Relaxed surfaces of Zn2GeSiN4 (P21)

Miller indices refer to the conventional cell with roughly a = 5.4 Å, b = 5.2 Å, c = 6.4 Å, beta = 90.2°. A slab's termination, or an adsorbate's site, needn't be the most stable one. Unless it was free, the lattice is the bulk crystal's, which may come from another functional.

A (001) slab with CO added as an adsorbate (1 C, 8 Ge, 32 N, 1 O, 8 Si and 16 Zn atoms), relaxed in r2SCAN with the first 32 atoms held:
66
Lattice="5.0972 5.3425 0 -5.0972 5.3425 0 0 0 25.2019" pbc="T T F"
N 0.668 2.972 5.61
N 0.668 8.314 5.61
Ge -2.756 3.201 6.035
Ge 2.342 3.201 6.035
Zn -0.084 4.704 5.978
N -2.006 4.84 6.006
N 3.091 4.84 6.006
Zn -0.084 10.047 5.978
Zn 0.01 2.15 7.303
N -2.002 7.394 7.26
N 3.096 7.394 7.26
Zn 0.01 7.492 7.303
Si -2.527 5.73 7.398
Si 2.57 5.73 7.398
N -4.276 5.642 7.573
N 0.822 5.642 7.573
N -1.729 5.048 8.81
N 3.368 5.048 8.81
Zn -2.53 3.156 8.97
Zn 2.567 3.156 8.97
N 0.531 3.262 9.047
Si 0.024 4.937 8.961
N 0.531 8.605 9.047
Si 0.024 10.28 8.961
N -4.568 5.816 10.392
N 0.529 5.816 10.392
Ge 0.009 2.255 10.516
Zn -2.529 5.758 10.546
Zn 2.569 5.758 10.546
Ge 0.009 7.597 10.516
N -1.839 2.323 10.644
N -1.839 7.666 10.644
N 0.708 2.988 12.059
N 0.709 8.343 12.056
Ge -2.54 3.058 12.187
Ge 2.552 3.068 12.167
Zn 0.024 4.898 12.16
Zn 0.017 10.253 12.166
N -2.02 4.839 12.303
N 3.075 4.846 12.322
N -1.998 7.376 13.631
Si -2.533 5.702 13.734
N 3.073 7.402 13.663
Zn 0.044 7.508 13.734
Zn 0.001 2.183 13.774
Si 2.575 5.734 13.762
N -4.282 5.616 13.9
N 0.822 5.638 13.883
Zn 2.506 3.197 15.149
N -1.709 4.997 15.103
N 3.355 5.012 15.153
Si 0.04 4.943 15.293
Si 0.005 10.32 15.335
N 0.547 3.288 15.39
Zn -2.423 3.068 15.473
N 0.53 8.631 15.47
Zn -2.649 5.684 16.684
N -4.535 5.804 16.719
N 0.511 5.892 16.68
Ge -0.175 7.522 16.709
Ge 0.111 2.242 16.947
Zn 2.55 5.932 16.972
N -1.692 2.33 17.132
N -2.01 7.519 17.131
C 2.137 3.006 17.679
O 2.363 4.126 18.135

A (001) slab with CO added as an adsorbate (1 C, 8 Ge, 32 N, 1 O, 8 Si and 16 Zn atoms), relaxed in r2SCAN with the first 32 atoms held:
66
Lattice="5.0972 5.3425 0 -5.0972 5.3425 0 0 0 25.2019" pbc="T T F"
N 0.668 2.972 5.61
N 0.668 8.314 5.61
Ge -2.756 3.201 6.035
Ge 2.342 3.201 6.035
Zn -0.084 4.704 5.978
N -2.006 4.84 6.006
N 3.091 4.84 6.006
Zn -0.084 10.047 5.978
Zn 0.01 2.15 7.303
N -2.002 7.394 7.26
N 3.096 7.394 7.26
Zn 0.01 7.492 7.303
Si -2.527 5.73 7.398
Si 2.57 5.73 7.398
N -4.276 5.642 7.573
N 0.822 5.642 7.573
N -1.729 5.048 8.81
N 3.368 5.048 8.81
Zn -2.53 3.156 8.97
Zn 2.567 3.156 8.97
N 0.531 3.262 9.047
Si 0.024 4.937 8.961
N 0.531 8.605 9.047
Si 0.024 10.28 8.961
N -4.568 5.816 10.392
N 0.529 5.816 10.392
Ge 0.009 2.255 10.516
Zn -2.529 5.758 10.546
Zn 2.569 5.758 10.546
Ge 0.009 7.597 10.516
N -1.839 2.323 10.644
N -1.839 7.666 10.644
N 0.707 2.983 12.062
N 0.71 8.339 12.051
Ge -2.539 3.069 12.182
Ge 2.552 3.057 12.182
Zn 0.019 4.89 12.157
Zn 0.018 10.249 12.152
N -2.015 4.848 12.329
N 3.071 4.839 12.295
N 3.078 7.394 13.639
Si 2.562 5.727 13.719
N -2.012 7.394 13.677
Zn 0.032 7.48 13.709
Zn 0.018 2.174 13.777
Si -2.532 5.714 13.768
N -4.281 5.615 13.875
N 0.812 5.603 13.896
N 3.355 5.015 15.087
N -1.725 5.021 15.169
Zn 2.522 3.222 15.279
Si 0.034 4.911 15.322
Si 0.003 10.271 15.273
Zn -2.443 3.088 15.409
N 0.572 8.597 15.381
N 0.551 3.248 15.456
N -4.61 5.728 16.671
N 0.549 5.844 16.71
Ge -0.079 7.506 16.651
Zn 2.551 5.955 16.763
Ge -0.029 2.12 16.889
Zn -2.684 5.573 16.875
N -1.789 2.349 17.126
N -1.611 8.262 17.29
C -2.554 7.399 17.686
O 1.416 2.628 18.046

A (001) slab with CO added as an adsorbate (1 C, 8 Ge, 32 N, 1 O, 8 Si and 16 Zn atoms), relaxed in r2SCAN with the first 32 atoms held:
66
Lattice="5.0972 5.3425 0 -5.0972 5.3425 0 0 0 25.2019" pbc="T T F"
N 0.668 2.972 5.61
N 0.668 8.314 5.61
Ge -2.756 3.201 6.035
Ge 2.342 3.201 6.035
Zn -0.084 4.704 5.978
N -2.006 4.84 6.006
N 3.091 4.84 6.006
Zn -0.084 10.047 5.978
Zn 0.01 2.15 7.303
N -2.002 7.394 7.26
N 3.096 7.394 7.26
Zn 0.01 7.492 7.303
Si -2.527 5.73 7.398
Si 2.57 5.73 7.398
N -4.276 5.642 7.573
N 0.822 5.642 7.573
N -1.729 5.048 8.81
N 3.368 5.048 8.81
Zn -2.53 3.156 8.97
Zn 2.567 3.156 8.97
N 0.531 3.262 9.047
Si 0.024 4.937 8.961
N 0.531 8.605 9.047
Si 0.024 10.28 8.961
N -4.568 5.816 10.392
N 0.529 5.816 10.392
Ge 0.009 2.255 10.516
Zn -2.529 5.758 10.546
Zn 2.569 5.758 10.546
Ge 0.009 7.597 10.516
N -1.839 2.323 10.644
N -1.839 7.666 10.644
N 0.71 2.992 12.056
N 0.71 8.334 12.057
Ge -2.539 3.062 12.185
Ge 2.558 3.058 12.185
Zn 0.017 4.9 12.156
Zn 0.021 10.241 12.156
N -2.021 4.843 12.315
N 3.078 4.839 12.31
Zn 0.018 2.152 13.723
Si 2.572 5.716 13.74
N -2.018 7.394 13.654
N 3.079 7.392 13.653
Zn 0.016 7.501 13.729
Si -2.525 5.719 13.755
N -4.279 5.606 13.891
N 0.819 5.611 13.892
N -1.731 5.012 15.136
N 3.369 5.013 15.13
Si 0.014 4.925 15.297
Si 0.023 10.267 15.304
Zn 2.555 3.146 15.39
Zn -2.537 3.159 15.382
N 0.548 3.263 15.43
N 0.546 8.6 15.443
Ge -0.187 2.102 16.641
N -4.551 5.812 16.691
N 0.538 5.81 16.7
Zn 2.461 5.957 16.71
Ge -0.229 7.45 16.656
Zn -2.597 5.821 16.889
N -1.862 2.346 17.089
N -1.906 7.652 17.065
C -2.028 4.634 18.51
O -1.742 4.315 19.551

A (001) slab with CO added as an adsorbate (1 C, 8 Ge, 32 N, 1 O, 8 Si and 16 Zn atoms), relaxed in r2SCAN with the first 32 atoms held:
66
Lattice="5.0972 5.3425 0 -5.0972 5.3425 0 0 0 25.2019" pbc="T T F"
N 0.668 2.972 5.61
N 0.668 8.314 5.61
Ge -2.756 3.201 6.035
Ge 2.342 3.201 6.035
Zn -0.084 4.704 5.978
N -2.006 4.84 6.006
N 3.091 4.84 6.006
Zn -0.084 10.047 5.978
Zn 0.01 2.15 7.303
N -2.002 7.394 7.26
N 3.096 7.394 7.26
Zn 0.01 7.492 7.303
Si -2.527 5.73 7.398
Si 2.57 5.73 7.398
N -4.276 5.642 7.573
N 0.822 5.642 7.573
N -1.729 5.048 8.81
N 3.368 5.048 8.81
Zn -2.53 3.156 8.97
Zn 2.567 3.156 8.97
N 0.531 3.262 9.047
Si 0.024 4.937 8.961
N 0.531 8.605 9.047
Si 0.024 10.28 8.961
N -4.568 5.816 10.392
N 0.529 5.816 10.392
Ge 0.009 2.255 10.516
Zn -2.529 5.758 10.546
Zn 2.569 5.758 10.546
Ge 0.009 7.597 10.516
N -1.839 2.323 10.644
N -1.839 7.666 10.644
N 0.708 2.988 12.059
N 0.709 8.335 12.057
Ge -2.54 3.059 12.185
Ge 2.555 3.059 12.183
Zn 0.021 4.896 12.154
Zn 0.02 10.244 12.157
N -2.019 4.84 12.307
N 3.078 4.84 12.31
Zn 0.016 2.164 13.748
Si -2.527 5.717 13.735
Si 2.573 5.721 13.737
N -2.016 7.392 13.654
N 3.076 7.395 13.655
Zn 0.021 7.502 13.73
N -4.277 5.605 13.894
N 0.821 5.615 13.888
N -1.721 5.011 15.119
N 3.366 5.016 15.13
Si 0.029 4.918 15.292
Si 0.018 10.278 15.312
Zn -2.519 3.15 15.412
Zn 2.551 3.166 15.374
N 0.543 3.26 15.424
N 0.54 8.604 15.453
N -4.556 5.815 16.699
N 0.545 5.814 16.696
Zn -2.636 5.909 16.688
Zn 2.48 6.016 16.693
Ge -0.212 7.454 16.668
Ge -0.13 2.158 16.763
N -1.845 2.373 17.116
N -1.904 7.662 17.089
C 1.14 2.924 18.399
O 1.417 3.393 19.386

A (001) slab with CO added as an adsorbate (1 C, 8 Ge, 32 N, 1 O, 8 Si and 16 Zn atoms), relaxed in r2SCAN with the first 32 atoms held:
66
Lattice="5.0972 5.3425 0 -5.0972 5.3425 0 0 0 25.2019" pbc="T T F"
N 0.668 2.972 5.61
N 0.668 8.314 5.61
Ge -2.756 3.201 6.035
Ge 2.342 3.201 6.035
Zn -0.084 4.704 5.978
N -2.006 4.84 6.006
N 3.091 4.84 6.006
Zn -0.084 10.047 5.978
Zn 0.01 2.15 7.303
N -2.002 7.394 7.26
N 3.096 7.394 7.26
Zn 0.01 7.492 7.303
Si -2.527 5.73 7.398
Si 2.57 5.73 7.398
N -4.276 5.642 7.573
N 0.822 5.642 7.573
N -1.729 5.048 8.81
N 3.368 5.048 8.81
Zn -2.53 3.156 8.97
Zn 2.567 3.156 8.97
N 0.531 3.262 9.047
Si 0.024 4.937 8.961
N 0.531 8.605 9.047
Si 0.024 10.28 8.961
N -4.568 5.816 10.392
N 0.529 5.816 10.392
Ge 0.009 2.255 10.516
Zn -2.529 5.758 10.546
Zn 2.569 5.758 10.546
Ge 0.009 7.597 10.516
N -1.839 2.323 10.644
N -1.839 7.666 10.644
N 0.699 2.983 12.066
N 0.71 8.341 12.053
Ge -2.54 3.07 12.169
Ge 2.544 3.057 12.178
Zn 0.02 4.893 12.16
Zn 0.022 10.254 12.168
N -2.02 4.847 12.318
N 3.077 4.838 12.313
N -2.014 7.398 13.647
N 3.079 7.389 13.64
Si -2.532 5.73 13.75
Si 2.559 5.719 13.73
Zn 0.011 7.514 13.727
Zn 0.036 2.186 13.828
N -4.276 5.621 13.894
N 0.81 5.624 13.891
N -1.739 5 15.142
N 3.372 5.044 15.133
Zn -2.559 3.174 15.203
Zn 2.522 3.16 15.338
Si 0.023 4.893 15.302
Si 0.036 10.346 15.344
N 0.545 8.644 15.439
N 0.502 3.248 15.463
Ge -0.225 7.469 16.625
N 0.535 5.833 16.683
Zn 2.449 5.844 16.655
N -4.585 5.876 16.718
Zn -2.634 5.872 16.802
N -1.906 7.669 17.025
N -2.125 2.342 17.193
Ge 0.428 2.338 17.247
C -2.251 3.296 17.92
O -2.325 4.298 18.537

A (001) slab (8 Ge, 32 N, 8 Si and 16 Zn atoms), relaxed in r2SCAN with the first 32 atoms held:
64
Lattice="5.0972 5.3425 0 -5.0972 5.3425 0 0 0 25.2019" pbc="T T F"
N 0.668 2.972 5.61
N 0.668 8.314 5.61
Ge -2.756 3.201 6.035
Ge 2.342 3.201 6.035
Zn -0.084 4.704 5.978
N -2.006 4.84 6.006
N 3.091 4.84 6.006
Zn -0.084 10.047 5.978
Zn 0.01 2.15 7.303
N -2.002 7.394 7.26
N 3.096 7.394 7.26
Zn 0.01 7.492 7.303
Si -2.527 5.73 7.398
Si 2.57 5.73 7.398
N -4.276 5.642 7.573
N 0.822 5.642 7.573
N -1.729 5.048 8.81
N 3.368 5.048 8.81
Zn -2.53 3.156 8.97
Zn 2.567 3.156 8.97
N 0.531 3.262 9.047
Si 0.024 4.937 8.961
N 0.531 8.605 9.047
Si 0.024 10.28 8.961
N -4.568 5.816 10.392
N 0.529 5.816 10.392
Ge 0.009 2.255 10.516
Zn -2.529 5.758 10.546
Zn 2.569 5.758 10.546
Ge 0.009 7.597 10.516
N -1.839 2.323 10.644
N -1.839 7.666 10.644
N 0.711 2.991 12.058
N 0.711 8.334 12.058
Ge -2.538 3.059 12.186
Ge 2.559 3.06 12.186
Zn 0.022 4.899 12.157
Zn 0.022 10.242 12.157
N -2.018 4.841 12.31
N 3.08 4.841 12.31
Zn 0.021 2.159 13.733
Si -2.522 5.719 13.742
Si 2.575 5.719 13.742
N -2.016 7.394 13.655
N 3.082 7.394 13.656
Zn 0.021 7.501 13.734
N -4.274 5.609 13.893
N 0.823 5.608 13.893
N -1.723 5.014 15.129
N 3.373 5.014 15.13
Si 0.025 4.926 15.306
Si 0.024 10.269 15.306
Zn -2.535 3.164 15.401
Zn 2.563 3.164 15.4
N 0.551 3.262 15.443
N 0.55 8.605 15.443
Ge -0.203 2.113 16.669
N -4.552 5.814 16.7
N 0.546 5.815 16.699
Zn -2.63 5.95 16.725
Zn 2.467 5.951 16.726
Ge -0.203 7.456 16.668
N -1.878 2.341 17.091
N -1.878 7.683 17.091
